Relaxed structures from a DFT study of SiF4 adsorbed on Mo(110) precovered with 14.3 Si per nm²

They can include metastable forms and reference structures, such as a clean host or a free molecule. Learned potentials proposed many of the starting structures, and made any amorphous part.

A slab (Mo64Si16), relaxed in rev-vdW-DF2 with the first 32 atoms held:
80
Lattice="10.9074 0 0 -3.6358 10.2836 0 0 0 22.5" pbc="T T F"
Mo 0 0 6
Mo 2.727 0 6
Mo 5.454 0 6
Mo 8.181 0 6
Mo -0.909 2.571 6
Mo 1.818 2.571 6
Mo 4.545 2.571 6
Mo 7.272 2.571 6
Mo -1.818 5.142 6
Mo 0.909 5.142 6
Mo 3.636 5.142 6
Mo 6.363 5.142 6
Mo -2.727 7.713 6
Mo 0 7.713 6
Mo 2.727 7.713 6
Mo 5.454 7.713 6
Mo 0.909 1.285 8.226
Mo 3.636 1.285 8.226
Mo 6.363 1.285 8.226
Mo 9.089 1.285 8.226
Mo 0 3.856 8.226
Mo 2.727 3.856 8.226
Mo 5.454 3.856 8.226
Mo 8.181 3.856 8.226
Mo -0.909 6.427 8.226
Mo 1.818 6.427 8.226
Mo 4.545 6.427 8.226
Mo 7.272 6.427 8.226
Mo -1.818 8.998 8.226
Mo 0.909 8.998 8.226
Mo 3.636 8.998 8.226
Mo 6.363 8.998 8.226
Mo -0.006 0.018 10.433
Mo 7.271 2.57 10.439
Mo -1.791 5.145 10.439
Mo 3.646 5.144 10.447
Mo 6.361 5.136 10.418
Mo 2.728 7.729 10.448
Mo 5.446 7.715 10.41
Mo 8.179 7.699 10.437
Mo 2.726 0 10.472
Mo 5.438 0.003 10.464
Mo 8.167 0.011 10.462
Mo 1.824 2.568 10.478
Mo 4.54 2.573 10.481
Mo 9.998 2.568 10.474
Mo 0.919 5.129 10.459
Mo -0.001 7.696 10.451
Mo 6.356 1.27 12.627
Mo 8.146 3.876 12.574
Mo 1.843 6.423 12.638
Mo 7.295 6.432 12.613
Mo 4.612 6.465 12.646
Mo -1.827 8.999 12.643
Mo 0.887 8.958 12.649
Mo 6.351 9.002 12.557
Mo 0.91 1.276 12.677
Mo -0.002 3.836 12.737
Mo 2.731 3.861 12.667
Mo 5.449 3.876 12.713
Mo -0.929 6.414 12.713
Mo 3.613 8.995 12.706
Mo 3.634 1.286 12.81
Mo 9.1 1.274 12.765
Si 7.206 2.762 14.64
Si 5.253 0.109 14.705
Si 3.81 5.145 14.671
Si 6.381 7.627 14.737
Si 7.194 10.036 14.698
Si 1.981 2.595 14.822
Si 9.3 4.228 14.842
Si 1.25 5.092 14.775
Si 2.371 0.09 14.879
Si 7.694 0.331 14.857
Si -0.395 2.135 14.91
Si 4.62 2.781 14.896
Si 1.611 7.803 14.878
Si -0.724 8.035 14.864
Si 8.488 6.442 14.98
Si 4.031 7.608 14.975

A slab (Mo64Si16), relaxed in rev-vdW-DF2 with the first 32 atoms held:
80
Lattice="10.9074 0 0 -3.6358 10.2836 0 0 0 22.5" pbc="T T F"
Mo 0 0 6
Mo 2.727 0 6
Mo 5.454 0 6
Mo 8.181 0 6
Mo -0.909 2.571 6
Mo 1.818 2.571 6
Mo 4.545 2.571 6
Mo 7.272 2.571 6
Mo -1.818 5.142 6
Mo 0.909 5.142 6
Mo 3.636 5.142 6
Mo 6.363 5.142 6
Mo -2.727 7.713 6
Mo 0 7.713 6
Mo 2.727 7.713 6
Mo 5.454 7.713 6
Mo 0.909 1.285 8.226
Mo 3.636 1.285 8.226
Mo 6.363 1.285 8.226
Mo 9.089 1.285 8.226
Mo 0 3.856 8.226
Mo 2.727 3.856 8.226
Mo 5.454 3.856 8.226
Mo 8.181 3.856 8.226
Mo -0.909 6.427 8.226
Mo 1.818 6.427 8.226
Mo 4.545 6.427 8.226
Mo 7.272 6.427 8.226
Mo -1.818 8.998 8.226
Mo 0.909 8.998 8.226
Mo 3.636 8.998 8.226
Mo 6.363 8.998 8.226
Mo 2.714 0.01 10.44
Mo -0.894 2.572 10.449
Mo 6.367 5.145 10.437
Mo 9.085 5.124 10.449
Mo -2.729 7.718 10.422
Mo 2.722 7.697 10.45
Mo 5.451 7.733 10.433
Mo 5.454 0.002 10.468
Mo 8.171 0.009 10.453
Mo 10.894 0.014 10.467
Mo 1.822 2.562 10.456
Mo 4.555 2.569 10.456
Mo 7.262 2.565 10.459
Mo 3.648 5.135 10.455
Mo 0.918 5.151 10.456
Mo -0.004 7.703 10.453
Mo 3.651 1.278 12.645
Mo 0.02 3.879 12.62
Mo 4.56 6.436 12.632
Mo 7.3 6.461 12.596
Mo -1.836 9.003 12.6
Mo 3.591 8.956 12.633
Mo 9.059 1.304 12.653
Mo 2.75 3.83 12.67
Mo 5.518 3.871 12.704
Mo 8.188 3.854 12.682
Mo 1.787 6.415 12.736
Mo -0.908 6.458 12.714
Mo 0.894 8.993 12.659
Mo 6.327 8.983 12.69
Mo 0.919 1.291 12.755
Mo 6.362 1.286 12.753
Si 8.054 0.112 14.669
Si -0.782 2.598 14.652
Si 4.733 2.588 14.724
Si 3.917 5.144 14.727
Si 6.663 5.084 14.698
Si -0.833 10.092 14.704
Si 5.313 0.112 14.843
Si 10.547 0.176 14.829
Si -1.718 4.868 14.784
Si 2.09 7.992 14.847
Si 2.366 2.144 14.886
Si 1.468 4.364 14.852
Si 6.875 7.585 14.912
Si -1.655 7.848 14.918
Si 4.467 7.875 14.867
Si 0.272 6.432 15.113

A slab (Mo64Si16), relaxed in rev-vdW-DF2 with the first 32 atoms held:
80
Lattice="10.9074 0 0 -3.6358 10.2836 0 0 0 22.5" pbc="T T F"
Mo 0 0 6
Mo 2.727 0 6
Mo 5.454 0 6
Mo 8.181 0 6
Mo -0.909 2.571 6
Mo 1.818 2.571 6
Mo 4.545 2.571 6
Mo 7.272 2.571 6
Mo -1.818 5.142 6
Mo 0.909 5.142 6
Mo 3.636 5.142 6
Mo 6.363 5.142 6
Mo -2.727 7.713 6
Mo 0 7.713 6
Mo 2.727 7.713 6
Mo 5.454 7.713 6
Mo 0.909 1.285 8.226
Mo 3.636 1.285 8.226
Mo 6.363 1.285 8.226
Mo 9.089 1.285 8.226
Mo 0 3.856 8.226
Mo 2.727 3.856 8.226
Mo 5.454 3.856 8.226
Mo 8.181 3.856 8.226
Mo -0.909 6.427 8.226
Mo 1.818 6.427 8.226
Mo 4.545 6.427 8.226
Mo 7.272 6.427 8.226
Mo -1.818 8.998 8.226
Mo 0.909 8.998 8.226
Mo 3.636 8.998 8.226
Mo 6.363 8.998 8.226
Mo 8.177 0.01 10.438
Mo 4.542 2.585 10.446
Mo 3.654 5.128 10.442
Mo -2.72 7.721 10.446
Mo 0.001 7.72 10.441
Mo 2.724 7.704 10.415
Mo 5.462 7.721 10.428
Mo -0.913 10.281 10.446
Mo 5.445 0.019 10.46
Mo 1.794 2.563 10.461
Mo 7.257 2.574 10.475
Mo 9.985 2.571 10.459
Mo -1.804 5.12 10.459
Mo 0.925 5.136 10.451
Mo 6.381 5.149 10.454
Mo 7.259 10.275 10.473
Mo 3.617 8.987 12.539
Mo 3.61 1.274 12.631
Mo 7.287 6.433 12.61
Mo 1.86 6.463 12.628
Mo 0.901 1.293 12.667
Mo 6.31 1.291 12.73
Mo 9.025 1.284 12.691
Mo 0.033 3.885 12.687
Mo 2.736 3.858 12.688
Mo 5.475 3.861 12.705
Mo 8.193 3.854 12.71
Mo -0.874 6.419 12.662
Mo 4.583 6.46 12.653
Mo -1.834 8.968 12.694
Mo 0.886 8.99 12.69
Mo 6.378 9.011 12.749
Si 7.533 0.031 14.674
Si 2.44 0.222 14.724
Si -0.871 2.633 14.698
Si 4.463 2.66 14.712
Si 6.724 4.898 14.727
Si 3.776 5.098 14.733
Si 1.71 2.606 14.8
Si -1.649 4.975 14.804
Si 1.224 5.082 14.756
Si 6.081 7.215 14.839
Si 3.695 7.737 14.827
Si 4.925 0.21 14.87
Si 1.187 7.63 14.897
Si 9.823 0.337 15.034
Si -1.216 7.38 14.992
Si -3.084 8.89 15.04

A slab (F4Mo64Si17), relaxed in rev-vdW-DF2 with the first 32 atoms held:
85
Lattice="10.9074 0 0 -3.6358 10.2836 0 0 0 27.5" pbc="T T F"
Mo 0 0 6
Mo 2.727 0 6
Mo 5.454 0 6
Mo 8.181 0 6
Mo -0.909 2.571 6
Mo 1.818 2.571 6
Mo 4.545 2.571 6
Mo 7.272 2.571 6
Mo -1.818 5.142 6
Mo 0.909 5.142 6
Mo 3.636 5.142 6
Mo 6.363 5.142 6
Mo -2.727 7.713 6
Mo 0 7.713 6
Mo 2.727 7.713 6
Mo 5.454 7.713 6
Mo 0.909 1.285 8.226
Mo 3.636 1.285 8.226
Mo 6.363 1.285 8.226
Mo 9.089 1.285 8.226
Mo 0 3.856 8.226
Mo 2.727 3.856 8.226
Mo 5.454 3.856 8.226
Mo 8.181 3.856 8.226
Mo -0.909 6.427 8.226
Mo 1.818 6.427 8.226
Mo 4.545 6.427 8.226
Mo 7.272 6.427 8.226
Mo -1.818 8.998 8.226
Mo 0.909 8.998 8.226
Mo 3.636 8.998 8.226
Mo 6.363 8.998 8.226
Mo -0.005 0.019 10.433
Mo 7.272 2.57 10.438
Mo -1.791 5.145 10.44
Mo 3.646 5.145 10.447
Mo 6.361 5.136 10.419
Mo 2.729 7.729 10.449
Mo 5.446 7.715 10.41
Mo 8.18 7.699 10.437
Mo 2.726 0 10.471
Mo 5.438 0.003 10.464
Mo 8.167 0.011 10.462
Mo 1.824 2.569 10.478
Mo 4.54 2.574 10.48
Mo 9.998 2.568 10.474
Mo 0.919 5.13 10.46
Mo -0.001 7.696 10.451
Mo 6.357 1.271 12.626
Mo 8.145 3.875 12.574
Mo 1.844 6.423 12.64
Mo 7.296 6.431 12.614
Mo 4.613 6.467 12.648
Mo -1.825 9 12.643
Mo 0.888 8.958 12.648
Mo 6.351 9.002 12.554
Mo 0.911 1.276 12.677
Mo -0.002 3.837 12.737
Mo 2.732 3.861 12.668
Mo 5.449 3.876 12.713
Mo -0.929 6.415 12.714
Mo 3.613 8.996 12.706
Mo 3.635 1.287 12.807
Mo 9.1 1.275 12.765
Si 7.2 2.767 14.64
Si 5.25 0.112 14.704
Si 3.806 5.152 14.671
Si 6.382 7.629 14.735
Si 7.197 10.038 14.689
Si 1.973 2.598 14.827
Si 9.297 4.236 14.84
Si 1.248 5.093 14.777
Si 2.375 0.096 14.876
Si 7.689 0.34 14.858
Si -0.405 2.138 14.907
Si 4.607 2.788 14.896
Si 1.613 7.807 14.878
Si -0.721 8.04 14.867
Si 8.489 6.451 14.984
Si 4.033 7.614 14.977
F -2.535 8.831 18.126
F 5.952 9.705 18.117
F 0.647 1.079 18.294
Si -3.508 9.932 18.694
F 7.353 9.818 20.263

A slab (F4Mo64Si17), relaxed in rev-vdW-DF2 with the first 32 atoms held:
85
Lattice="10.9074 0 0 -3.6358 10.2836 0 0 0 27.5" pbc="T T F"
Mo 0 0 6
Mo 2.727 0 6
Mo 5.454 0 6
Mo 8.181 0 6
Mo -0.909 2.571 6
Mo 1.818 2.571 6
Mo 4.545 2.571 6
Mo 7.272 2.571 6
Mo -1.818 5.142 6
Mo 0.909 5.142 6
Mo 3.636 5.142 6
Mo 6.363 5.142 6
Mo -2.727 7.713 6
Mo 0 7.713 6
Mo 2.727 7.713 6
Mo 5.454 7.713 6
Mo 0.909 1.285 8.226
Mo 3.636 1.285 8.226
Mo 6.363 1.285 8.226
Mo 9.089 1.285 8.226
Mo 0 3.856 8.226
Mo 2.727 3.856 8.226
Mo 5.454 3.856 8.226
Mo 8.181 3.856 8.226
Mo -0.909 6.427 8.226
Mo 1.818 6.427 8.226
Mo 4.545 6.427 8.226
Mo 7.272 6.427 8.226
Mo -1.818 8.998 8.226
Mo 0.909 8.998 8.226
Mo 3.636 8.998 8.226
Mo 6.363 8.998 8.226
Mo -0.006 0.018 10.433
Mo 7.272 2.57 10.439
Mo -1.791 5.145 10.439
Mo 3.646 5.145 10.447
Mo 6.362 5.136 10.418
Mo 2.728 7.728 10.448
Mo 5.446 7.715 10.41
Mo 8.179 7.699 10.437
Mo 2.726 0 10.472
Mo 5.438 0.002 10.464
Mo 8.167 0.011 10.462
Mo -0.909 2.569 10.473
Mo 1.824 2.568 10.477
Mo 4.54 2.573 10.48
Mo 0.919 5.13 10.459
Mo -0.001 7.696 10.452
Mo 6.356 1.272 12.626
Mo 8.147 3.876 12.573
Mo 1.844 6.425 12.641
Mo 7.295 6.433 12.615
Mo 4.613 6.463 12.643
Mo -1.826 9 12.643
Mo 0.887 8.959 12.649
Mo 6.352 9.002 12.559
Mo 0.911 1.276 12.677
Mo -0.002 3.837 12.737
Mo 2.731 3.862 12.665
Mo 5.45 3.875 12.712
Mo -0.929 6.415 12.711
Mo 3.614 8.994 12.705
Mo 3.634 1.287 12.81
Mo 9.101 1.276 12.761
Si 7.206 2.763 14.639
Si 5.256 0.109 14.707
Si 3.812 5.141 14.669
Si 6.387 7.63 14.742
Si 7.202 10.034 14.7
Si 7.703 0.328 14.837
Si 1.979 2.597 14.82
Si 9.299 4.223 14.845
Si 1.25 5.091 14.775
Si 2.377 0.09 14.88
Si -0.397 2.131 14.91
Si 4.628 2.777 14.9
Si 1.621 7.814 14.882
Si -0.717 8.033 14.861
Si 8.492 6.441 14.98
Si 4.037 7.598 14.97
F 8.952 1.223 18.148
F 6.373 1.181 18.225
F 4.066 9.251 18.229
Si 7.689 0.468 18.71
F 7.736 0.496 20.284

A slab (F4Mo64Si17), relaxed in rev-vdW-DF2 with the first 32 atoms held:
85
Lattice="10.9074 0 0 -3.6358 10.2836 0 0 0 27.5" pbc="T T F"
Mo 0 0 6
Mo 2.727 0 6
Mo 5.454 0 6
Mo 8.181 0 6
Mo -0.909 2.571 6
Mo 1.818 2.571 6
Mo 4.545 2.571 6
Mo 7.272 2.571 6
Mo -1.818 5.142 6
Mo 0.909 5.142 6
Mo 3.636 5.142 6
Mo 6.363 5.142 6
Mo -2.727 7.713 6
Mo 0 7.713 6
Mo 2.727 7.713 6
Mo 5.454 7.713 6
Mo 0.909 1.285 8.226
Mo 3.636 1.285 8.226
Mo 6.363 1.285 8.226
Mo 9.089 1.285 8.226
Mo 0 3.856 8.226
Mo 2.727 3.856 8.226
Mo 5.454 3.856 8.226
Mo 8.181 3.856 8.226
Mo -0.909 6.427 8.226
Mo 1.818 6.427 8.226
Mo 4.545 6.427 8.226
Mo 7.272 6.427 8.226
Mo -1.818 8.998 8.226
Mo 0.909 8.998 8.226
Mo 3.636 8.998 8.226
Mo 6.363 8.998 8.226
Mo -0.005 0.019 10.433
Mo 7.272 2.57 10.438
Mo -1.791 5.145 10.44
Mo 3.646 5.145 10.447
Mo 6.361 5.136 10.419
Mo 2.729 7.729 10.449
Mo 5.446 7.715 10.41
Mo 8.18 7.699 10.437
Mo 2.726 0 10.471
Mo 5.438 0.003 10.464
Mo 8.167 0.011 10.462
Mo 1.824 2.569 10.478
Mo 4.54 2.574 10.48
Mo 9.998 2.568 10.474
Mo 0.919 5.13 10.46
Mo -0.001 7.696 10.451
Mo 6.357 1.271 12.626
Mo 8.145 3.875 12.573
Mo 1.844 6.423 12.64
Mo 7.296 6.431 12.614
Mo 4.613 6.467 12.648
Mo -1.825 8.999 12.643
Mo 0.888 8.958 12.648
Mo 6.351 9.002 12.554
Mo 0.911 1.276 12.677
Mo -0.002 3.837 12.738
Mo 2.732 3.861 12.668
Mo 5.449 3.876 12.713
Mo -0.93 6.414 12.714
Mo 3.613 8.996 12.706
Mo 3.635 1.287 12.807
Mo 9.1 1.275 12.765
Si 7.201 2.767 14.64
Si 5.251 0.112 14.704
Si 3.806 5.152 14.671
Si 6.382 7.63 14.735
Si 7.198 10.038 14.689
Si 1.974 2.598 14.826
Si 9.297 4.236 14.84
Si 1.248 5.093 14.777
Si 2.375 0.095 14.875
Si 7.689 0.339 14.858
Si -0.404 2.139 14.908
Si 4.607 2.788 14.896
Si 1.614 7.807 14.878
Si -0.721 8.04 14.867
Si 8.49 6.451 14.985
Si 4.033 7.614 14.978
F -2.649 8.811 18.119
F 6.009 10.061 18.151
F 0.946 1.099 18.289
Si -3.424 10.053 18.701
F -3.459 9.946 20.271

A slab (F4Mo64Si17), relaxed in rev-vdW-DF2 with the first 32 atoms held:
85
Lattice="10.9074 0 0 -3.6358 10.2836 0 0 0 27.5" pbc="T T F"
Mo 0 0 6
Mo 2.727 0 6
Mo 5.454 0 6
Mo 8.181 0 6
Mo -0.909 2.571 6
Mo 1.818 2.571 6
Mo 4.545 2.571 6
Mo 7.272 2.571 6
Mo -1.818 5.142 6
Mo 0.909 5.142 6
Mo 3.636 5.142 6
Mo 6.363 5.142 6
Mo -2.727 7.713 6
Mo 0 7.713 6
Mo 2.727 7.713 6
Mo 5.454 7.713 6
Mo 0.909 1.285 8.226
Mo 3.636 1.285 8.226
Mo 6.363 1.285 8.226
Mo 9.089 1.285 8.226
Mo 0 3.856 8.226
Mo 2.727 3.856 8.226
Mo 5.454 3.856 8.226
Mo 8.181 3.856 8.226
Mo -0.909 6.427 8.226
Mo 1.818 6.427 8.226
Mo 4.545 6.427 8.226
Mo 7.272 6.427 8.226
Mo -1.818 8.998 8.226
Mo 0.909 8.998 8.226
Mo 3.636 8.998 8.226
Mo 6.363 8.998 8.226
Mo -0.005 0.018 10.433
Mo 7.271 2.57 10.439
Mo -1.791 5.145 10.439
Mo 3.646 5.144 10.447
Mo 6.361 5.136 10.418
Mo 2.729 7.729 10.448
Mo 5.446 7.715 10.41
Mo 8.179 7.699 10.437
Mo 2.725 0.001 10.472
Mo 5.438 0.002 10.464
Mo 8.168 0.011 10.463
Mo 1.824 2.568 10.478
Mo 4.539 2.573 10.482
Mo 9.998 2.568 10.473
Mo 0.919 5.13 10.459
Mo -0.001 7.696 10.451
Mo 6.358 1.27 12.626
Mo 8.145 3.875 12.572
Mo 1.844 6.425 12.637
Mo 7.296 6.431 12.614
Mo 4.613 6.465 12.646
Mo -1.826 8.999 12.643
Mo 0.887 8.959 12.647
Mo 6.352 9.002 12.557
Mo 0.91 1.276 12.677
Mo -0.004 3.836 12.735
Mo 2.731 3.861 12.666
Mo 5.449 3.876 12.715
Mo -0.929 6.415 12.713
Mo 3.614 8.995 12.708
Mo 3.635 1.286 12.812
Mo 9.101 1.275 12.765
Si 7.202 2.763 14.639
Si 5.256 0.109 14.703
Si 3.805 5.149 14.671
Si 6.384 7.628 14.737
Si 7.189 10.04 14.699
Si 1.984 2.592 14.821
Si 9.293 4.227 14.84
Si 1.243 5.093 14.763
Si 2.363 0.088 14.882
Si 7.696 0.336 14.857
Si -0.391 2.142 14.913
Si 4.608 2.79 14.901
Si 1.62 7.815 14.875
Si -0.718 8.035 14.864
Si 8.491 6.444 14.983
Si 4.034 7.605 14.978
F -0.304 5.793 18.039
F 2.223 6.295 18.163
F 1.382 3.855 18.275
Si 1.071 5.347 18.667
F 0.971 5.454 20.235

A slab (F4Mo64Si17), relaxed in rev-vdW-DF2 with the first 32 atoms held:
85
Lattice="10.9074 0 0 -3.6358 10.2836 0 0 0 27.5" pbc="T T F"
Mo 0 0 6
Mo 2.727 0 6
Mo 5.454 0 6
Mo 8.181 0 6
Mo -0.909 2.571 6
Mo 1.818 2.571 6
Mo 4.545 2.571 6
Mo 7.272 2.571 6
Mo -1.818 5.142 6
Mo 0.909 5.142 6
Mo 3.636 5.142 6
Mo 6.363 5.142 6
Mo -2.727 7.713 6
Mo 0 7.713 6
Mo 2.727 7.713 6
Mo 5.454 7.713 6
Mo 0.909 1.285 8.226
Mo 3.636 1.285 8.226
Mo 6.363 1.285 8.226
Mo 9.089 1.285 8.226
Mo 0 3.856 8.226
Mo 2.727 3.856 8.226
Mo 5.454 3.856 8.226
Mo 8.181 3.856 8.226
Mo -0.909 6.427 8.226
Mo 1.818 6.427 8.226
Mo 4.545 6.427 8.226
Mo 7.272 6.427 8.226
Mo -1.818 8.998 8.226
Mo 0.909 8.998 8.226
Mo 3.636 8.998 8.226
Mo 6.363 8.998 8.226
Mo -0.005 0.019 10.433
Mo 7.272 2.57 10.438
Mo -1.791 5.145 10.44
Mo 3.646 5.145 10.447
Mo 6.361 5.136 10.419
Mo 2.729 7.729 10.449
Mo 5.446 7.715 10.41
Mo 8.18 7.699 10.437
Mo 2.726 0 10.471
Mo 5.438 0.003 10.464
Mo 8.167 0.011 10.462
Mo 1.824 2.569 10.478
Mo 4.54 2.574 10.48
Mo 9.998 2.568 10.474
Mo 0.919 5.13 10.46
Mo -0.001 7.696 10.451
Mo 6.357 1.271 12.626
Mo 8.145 3.875 12.574
Mo 1.844 6.423 12.64
Mo 7.296 6.431 12.614
Mo 4.613 6.467 12.648
Mo -1.825 8.999 12.643
Mo 0.888 8.958 12.648
Mo 6.351 9.002 12.555
Mo 0.911 1.276 12.677
Mo -0.002 3.837 12.738
Mo 2.732 3.861 12.668
Mo 5.449 3.876 12.713
Mo -0.929 6.415 12.714
Mo 3.613 8.996 12.706
Mo 3.635 1.287 12.807
Mo 9.1 1.275 12.765
Si 7.2 2.767 14.64
Si 5.251 0.112 14.704
Si 3.806 5.152 14.671
Si 6.383 7.63 14.735
Si 7.199 10.037 14.689
Si 1.974 2.598 14.826
Si 9.297 4.235 14.84
Si 1.248 5.093 14.777
Si 2.376 0.095 14.876
Si 7.689 0.34 14.858
Si -0.404 2.138 14.907
Si 4.608 2.788 14.896
Si 1.615 7.807 14.878
Si -0.72 8.039 14.866
Si 8.49 6.45 14.984
Si 4.034 7.614 14.977
F -2.54 8.815 18.127
F 5.975 9.765 18.128
F 0.722 1.076 18.291
Si -3.476 9.947 18.697
F 7.39 9.838 20.266
